Relaxed surfaces of Au2ZrCd (Fm-3m)

Miller indices refer to the conventional cell with roughly a = 6.7 Å. A slab's termination, or an adsorbate's site, needn't be the most stable one. Unless it was free, the lattice is the bulk crystal's, which may come from another functional.

A (111) slab (16 Au, 8 Cd and 8 Zr atoms), relaxed in r2SCAN:
32
Lattice="4.7573 0 0 0 8.2398 0 0 0 30.5371" pbc="T T F"
Cd 0 2.678 7.71
Au 2.379 1.278 8.535
Au 0 5.406 8.693
Zr 2.379 3.981 9.365
Zr 0 8.237 9.549
Au 2.379 6.776 9.834
Au 0 2.737 10.637
Cd 2.379 1.206 11.378
Cd 0 5.553 11.484
Au 2.379 4.035 12.229
Au 0 0.007 12.465
Zr 2.379 6.772 13.207
Zr 0 2.774 13.422
Au 2.379 1.259 14.215
Au 0 5.572 14.429
Cd 2.379 4.056 15.155
Cd 0 0.064 15.382
Au 2.379 6.788 16.108
Au 0 2.861 16.322
Zr 2.379 1.346 17.115
Zr 0 5.587 17.33
Au 2.379 4.113 18.072
Au 0 0.085 18.308
Cd 2.379 6.807 19.054
Cd 0 2.914 19.159
Au 2.379 1.383 19.9
Au 0 5.583 20.703
Zr 2.379 4.123 20.988
Zr 0 0.139 21.172
Au 2.379 6.954 21.844
Au 0 2.841 22.002
Cd 2.379 1.442 22.827

A (111) slab (8 Au, 4 Cd and 4 Zr atoms), relaxed in r2SCAN with the first 6 atoms held:
16
Lattice="4.7573 0 0 -2.3786 4.1199 0 0 0 29.5661" pbc="T T F"
Au 0 0 12.355
Zr 0 2.747 13.326
Au 2.379 1.373 14.298
Cd 0 0 15.269
Au 0 2.747 16.24
Zr 2.379 1.373 17.211
Cd 0 2.747 7.624
Au 2.379 1.373 8.509
Zr 0 0 9.365
Au 0 2.747 10.488
Cd 2.379 1.373 11.389
Au 0 0 18.172
Cd 0 2.747 19.015
Au 2.379 1.373 20.375
Zr 0 0 21.002
Au 0 2.747 21.759

A (110) slab (14 Au, 7 Cd and 7 Zr atoms), relaxed in r2SCAN:
28
Lattice="4.7573 0 0 0 6.7278 0 0 0 29.2718" pbc="T T F"
Cd 0 3.364 7.439
Au 2.379 1.569 7.522
Au 2.379 5.159 7.522
Zr 0 0 7.632
Zr 2.379 3.364 9.764
Au 0 1.697 9.887
Au 0 5.031 9.887
Cd 2.379 0 9.974
Zr 0 0 12.264
Au 2.379 1.711 12.256
Cd 0 3.364 12.252
Au 2.379 5.017 12.256
Cd 2.379 0 14.636
Au 0 1.684 14.636
Zr 2.379 3.364 14.636
Au 0 5.044 14.636
Zr 0 0 17.008
Au 2.379 1.711 17.016
Cd 0 3.364 17.02
Au 2.379 5.017 17.016
Cd 2.379 0 19.298
Au 0 1.697 19.385
Au 0 5.031 19.385
Zr 2.379 3.364 19.507
Zr 0 0 21.64
Au 2.379 1.569 21.75
Cd 0 3.364 21.833
Au 2.379 5.159 21.75

A (331) slab (28 Au, 14 Cd and 14 Zr atoms), relaxed in r2SCAN:
56
Lattice="9.5145 0 0 2.3786 10.3682 0 0 0 25.8042" pbc="T T F"
Cd 4.739 3.11 7.701
Au 2.339 1.488 8.112
Au 7.144 1.498 8.134
Zr 4.729 0.102 8.498
Au 4.782 8.728 8.54
Au 9.469 8.841 8.605
Zr 2.391 10.261 8.686
Cd 2.289 7.072 9.007
Cd 7.194 7.07 8.998
Au 4.738 5.59 9.093
Au 9.499 5.348 9.486
Au 9.497 2.455 9.698
Zr 2.48 3.832 9.76
Zr 7.008 3.869 9.765
Au 4.756 2.106 10.522
Cd 2.33 0.554 10.778
Cd 7.185 0.564 10.788
Au 7.133 9.31 11.022
Zr 4.783 7.62 11.162
Zr 9.479 7.631 11.19
Au 2.376 9.174 11.23
Au 2.321 6.016 11.755
Au 7.178 6.006 11.845
Cd 4.742 4.581 11.962
Cd 9.51 4.322 12.125
Au 2.472 2.878 12.471
Au 7.024 2.86 12.466
Zr 9.516 1.247 12.694
Zr 4.756 0.936 13.11
Au 4.664 9.673 13.333
Au 9.626 9.691 13.339
Cd 7.141 8.228 13.679
Cd 2.393 7.97 13.843
Au 4.815 6.535 14.049
Au 9.473 6.545 13.959
Au 4.76 3.377 14.574
Zr 2.353 4.931 14.642
Zr 7.172 4.92 14.614
Au 9.518 3.241 14.782
Cd 2.428 1.629 15.026
Cd 7.087 1.618 15.016
Au 9.516 0.077 15.283
Zr 4.656 8.719 16.044
Zr 9.642 8.682 16.039
Au 7.153 10.096 16.106
Au 7.151 7.203 16.318
Au 2.398 6.961 16.711
Cd 4.847 5.479 16.797
Cd 9.457 5.481 16.806
Zr 4.745 2.29 17.118
Au 7.181 3.71 17.199
Zr 9.543 2.08 17.306
Au 2.354 3.823 17.264
Au 2.419 0.695 17.692
Au 7.128 0.685 17.671
Cd 2.397 9.441 18.104

A (211) slab (16 Au, 8 Cd and 8 Zr atoms), relaxed in r2SCAN with the first 16 atoms held:
32
Lattice="4.7573 0 0 0 11.6529 0 0 0 24.6131" pbc="T T F"
Zr 0 0 10.247
Au 0 2.913 10.247
Cd 0 5.826 10.247
Au 0 8.74 10.247
Cd 2.379 1.942 11.62
Au 2.379 4.855 11.62
Zr 2.379 7.769 11.62
Au 2.379 10.682 11.62
Au 0 0.971 12.993
Zr 0 3.884 12.993
Au 0 6.798 12.993
Cd 0 9.711 12.993
Zr 2.379 0 14.367
Au 2.379 2.913 14.367
Cd 2.379 5.826 14.367
Au 2.379 8.74 14.367
Cd 0 1.934 7.522
Au 0 10.694 7.631
Au 0 4.799 7.678
Zr 0 7.739 7.743
Au 2.379 6.516 8.348
Cd 2.379 9.524 8.688
Au 2.379 0.808 8.798
Zr 2.379 3.737 8.838
Zr 0 7.916 15.775
Au 0 10.844 15.815
Cd 0 2.128 15.925
Au 0 5.137 16.265
Zr 2.379 3.914 16.87
Au 2.379 6.854 16.935
Au 2.379 0.959 16.982
Cd 2.379 9.719 17.091
